Relaxed structures from a DFT study of TaF5 adsorbed on bare Ru(0001)

They can include metastable forms and reference structures, such as a clean host or a free molecule. Learned potentials proposed many of the starting structures, and made any amorphous part.

A slab (F5Ru64Ta), relaxed in r2SCAN+rVV10 with the first 32 atoms held:
70
Lattice="10.788 0 0 -5.394 9.3427 0 0 0 27" pbc="T T F"
Ru 0 1.557 5
Ru 2.697 1.557 5
Ru 5.394 1.557 5
Ru 8.091 1.557 5
Ru -1.349 3.893 5
Ru 1.349 3.893 5
Ru 4.045 3.893 5
Ru 6.743 3.893 5
Ru -2.697 6.229 5
Ru 0 6.229 5
Ru 2.697 6.229 5
Ru 5.394 6.229 5
Ru -4.045 8.564 5
Ru -1.349 8.564 5
Ru 1.349 8.564 5
Ru 4.045 8.564 5
Ru 1.349 0.779 7.126
Ru 4.045 0.779 7.126
Ru 6.743 0.779 7.126
Ru 9.44 0.779 7.126
Ru 0 3.114 7.126
Ru 2.697 3.114 7.126
Ru 5.394 3.114 7.126
Ru 8.091 3.114 7.126
Ru -1.349 5.45 7.126
Ru 1.349 5.45 7.126
Ru 4.045 5.45 7.126
Ru 6.743 5.45 7.126
Ru -2.697 7.786 7.126
Ru 0 7.786 7.126
Ru 2.697 7.786 7.126
Ru 5.394 7.786 7.126
Ru 2.702 1.547 9.206
Ru 5.401 1.555 9.247
Ru 8.101 1.556 9.245
Ru 1.36 3.89 9.248
Ru 4.053 3.889 9.237
Ru 0.001 6.229 9.238
Ru 1.359 8.558 9.244
Ru 0.008 1.555 9.254
Ru -1.337 3.882 9.26
Ru 6.756 3.888 9.254
Ru -2.689 6.219 9.261
Ru 2.712 6.227 9.259
Ru 5.404 6.227 9.255
Ru -4.041 8.551 9.252
Ru -1.335 8.557 9.254
Ru 4.052 8.563 9.256
Ru 1.36 0.76 11.283
Ru 4.043 0.792 11.291
Ru 6.746 0.78 11.295
Ru 9.437 0.768 11.295
Ru 0.019 3.099 11.339
Ru 2.713 3.077 11.281
Ru 5.407 3.095 11.296
Ru 8.078 3.115 11.299
Ru 4.065 5.441 11.334
Ru 6.757 5.447 11.295
Ru -1.376 5.461 11.29
Ru 1.337 5.497 11.307
Ru -2.687 7.781 11.296
Ru -0.015 7.804 11.286
Ru 2.714 7.822 11.287
Ru 5.404 7.798 11.297
F 1.287 5.65 13.449
F 0.504 3.128 13.516
F 3.776 5.202 13.669
Ta 2.301 3.958 13.79
F 3.449 2.632 14.426
F 1.661 4.106 15.548

A slab (F5Ru64Ta), relaxed in r2SCAN+rVV10 with the first 32 atoms held:
70
Lattice="10.788 0 0 -5.394 9.3427 0 0 0 27" pbc="T T F"
Ru 0 1.557 5
Ru 2.697 1.557 5
Ru 5.394 1.557 5
Ru 8.091 1.557 5
Ru -1.349 3.893 5
Ru 1.349 3.893 5
Ru 4.045 3.893 5
Ru 6.743 3.893 5
Ru -2.697 6.229 5
Ru 0 6.229 5
Ru 2.697 6.229 5
Ru 5.394 6.229 5
Ru -4.045 8.564 5
Ru -1.349 8.564 5
Ru 1.349 8.564 5
Ru 4.045 8.564 5
Ru 1.349 0.779 7.126
Ru 4.045 0.779 7.126
Ru 6.743 0.779 7.126
Ru 9.44 0.779 7.126
Ru 0 3.114 7.126
Ru 2.697 3.114 7.126
Ru 5.394 3.114 7.126
Ru 8.091 3.114 7.126
Ru -1.349 5.45 7.126
Ru 1.349 5.45 7.126
Ru 4.045 5.45 7.126
Ru 6.743 5.45 7.126
Ru -2.697 7.786 7.126
Ru 0 7.786 7.126
Ru 2.697 7.786 7.126
Ru 5.394 7.786 7.126
Ru 0.005 1.553 9.248
Ru -1.339 3.888 9.238
Ru 1.362 3.888 9.206
Ru 0.007 6.221 9.247
Ru -1.344 8.557 9.246
Ru 1.357 8.561 9.244
Ru 4.055 8.551 9.238
Ru 5.401 1.549 9.256
Ru 2.704 1.551 9.253
Ru 8.094 1.557 9.258
Ru 4.066 3.889 9.254
Ru 6.746 3.886 9.255
Ru -2.69 6.227 9.253
Ru 2.705 6.227 9.25
Ru 5.407 6.226 9.26
Ru -4.034 8.563 9.261
Ru 9.41 0.735 11.306
Ru 1.359 0.798 11.339
Ru 4.057 0.773 11.293
Ru 6.71 0.765 11.288
Ru 0.031 3.137 11.281
Ru 2.711 3.128 11.283
Ru 5.386 3.108 11.297
Ru 8.095 3.13 11.335
Ru 1.344 5.433 11.291
Ru -1.335 5.465 11.296
Ru 4.05 5.453 11.296
Ru 6.742 5.456 11.295
Ru 5.4 7.747 11.291
Ru -2.687 7.767 11.299
Ru 0.001 7.784 11.296
Ru 2.691 7.752 11.285
F 9.298 0.62 13.448
F 1.084 1.201 13.52
F 8.443 3.001 13.666
Ta -0.53 2.344 13.79
F 0.045 4.001 14.424
F -0.344 1.721 15.55

A slab (F5Ru64Ta), relaxed in rev-vdW-DF2 with the first 32 atoms held:
70
Lattice="10.8452 0 0 -5.4226 9.3922 0 0 0 27.1431" pbc="T T F"
Ru 0 1.565 5.026
Ru 2.711 1.565 5.026
Ru 5.423 1.565 5.026
Ru 8.134 1.565 5.026
Ru -1.356 3.914 5.026
Ru 1.356 3.914 5.026
Ru 4.066 3.914 5.026
Ru 6.779 3.914 5.026
Ru -2.711 6.262 5.026
Ru 0 6.262 5.026
Ru 2.711 6.262 5.026
Ru 5.423 6.262 5.026
Ru -4.066 8.609 5.026
Ru -1.356 8.609 5.026
Ru 1.356 8.609 5.026
Ru 4.066 8.609 5.026
Ru 1.356 0.783 7.164
Ru 4.066 0.783 7.164
Ru 6.779 0.783 7.164
Ru 9.49 0.783 7.164
Ru 0 3.131 7.164
Ru 2.711 3.131 7.164
Ru 5.423 3.131 7.164
Ru 8.134 3.131 7.164
Ru -1.356 5.479 7.164
Ru 1.356 5.479 7.164
Ru 4.066 5.479 7.164
Ru 6.779 5.479 7.164
Ru -2.711 7.827 7.164
Ru 0 7.827 7.164
Ru 2.711 7.827 7.164
Ru 5.423 7.827 7.164
Ru 0.007 1.56 9.302
Ru 2.715 1.564 9.272
Ru 5.428 1.563 9.294
Ru 8.141 1.563 9.29
Ru -1.351 3.908 9.299
Ru 1.368 3.907 9.303
Ru 4.07 3.911 9.274
Ru 6.79 3.908 9.301
Ru -2.701 6.255 9.305
Ru 0.006 6.262 9.297
Ru 2.721 6.258 9.303
Ru 5.431 6.26 9.294
Ru -4.061 8.602 9.294
Ru -1.345 8.602 9.301
Ru 1.361 8.605 9.29
Ru 4.07 8.608 9.304
Ru 1.371 0.764 11.35
Ru 4.066 0.794 11.356
Ru 6.78 0.782 11.358
Ru 9.48 0.764 11.352
Ru -0.005 3.111 11.385
Ru 2.733 3.118 11.371
Ru 5.415 3.125 11.356
Ru 8.115 3.131 11.354
Ru -1.383 5.494 11.35
Ru 1.366 5.498 11.383
Ru 4.09 5.473 11.353
Ru 6.783 5.474 11.356
Ru -2.704 7.824 11.357
Ru -0.011 7.845 11.353
Ru 2.724 7.847 11.352
Ru 5.425 7.826 11.356
F 0.097 3.117 13.571
F 1.356 5.477 13.564
Ta 1.993 3.624 14.033
F 3.68 4.337 14.437
F 2.406 1.855 14.496
F 1.28 3.992 15.736

A slab (F5Ru64Ta), relaxed in vdW-DF2 with the first 32 atoms held:
70
Lattice="11.1785 0 0 -5.5893 9.6809 0 0 0 27.9774" pbc="T T F"
Ru 0 1.613 5.181
Ru 2.795 1.613 5.181
Ru 5.589 1.613 5.181
Ru 8.384 1.613 5.181
Ru -1.398 4.034 5.181
Ru 1.398 4.034 5.181
Ru 4.191 4.034 5.181
Ru 6.987 4.034 5.181
Ru -2.795 6.455 5.181
Ru 0 6.455 5.181
Ru 2.795 6.455 5.181
Ru 5.589 6.455 5.181
Ru -4.191 8.874 5.181
Ru -1.398 8.874 5.181
Ru 1.398 8.874 5.181
Ru 4.191 8.874 5.181
Ru 1.398 0.807 7.384
Ru 4.191 0.807 7.384
Ru 6.987 0.807 7.384
Ru 9.782 0.807 7.384
Ru 0 3.227 7.384
Ru 2.795 3.227 7.384
Ru 5.589 3.227 7.384
Ru 8.384 3.227 7.384
Ru -1.398 5.647 7.384
Ru 1.398 5.647 7.384
Ru 4.191 5.647 7.384
Ru 6.987 5.647 7.384
Ru -2.795 8.068 7.384
Ru 0 8.068 7.384
Ru 2.795 8.068 7.384
Ru 5.589 8.068 7.384
Ru 0.006 1.608 9.588
Ru 2.798 1.617 9.558
Ru 5.592 1.612 9.58
Ru 8.39 1.613 9.575
Ru -1.395 4.028 9.586
Ru 1.413 4.025 9.593
Ru 4.191 4.03 9.558
Ru 6.998 4.029 9.586
Ru -2.784 6.448 9.589
Ru 0.006 6.455 9.586
Ru 2.802 6.452 9.587
Ru 5.599 6.455 9.579
Ru -4.188 8.866 9.579
Ru -1.387 8.866 9.586
Ru 1.401 8.87 9.575
Ru 4.194 8.873 9.588
Ru 1.412 0.784 11.692
Ru 4.192 0.82 11.701
Ru 6.988 0.806 11.704
Ru 9.769 0.786 11.698
Ru -0.011 3.204 11.724
Ru 2.811 3.218 11.743
Ru 5.577 3.221 11.701
Ru 8.361 3.228 11.702
Ru 4.219 5.646 11.692
Ru 6.994 5.644 11.702
Ru -1.427 5.665 11.697
Ru 1.412 5.668 11.724
Ru -2.788 8.063 11.703
Ru -0.013 8.087 11.702
Ru 2.807 8.088 11.697
Ru 5.589 8.068 11.702
F 0.146 3.186 14.015
F 1.506 5.538 14.015
Ta 2.045 3.657 14.535
F 2.407 1.825 14.915
F 3.813 4.256 14.917
F 1.358 4.054 16.276
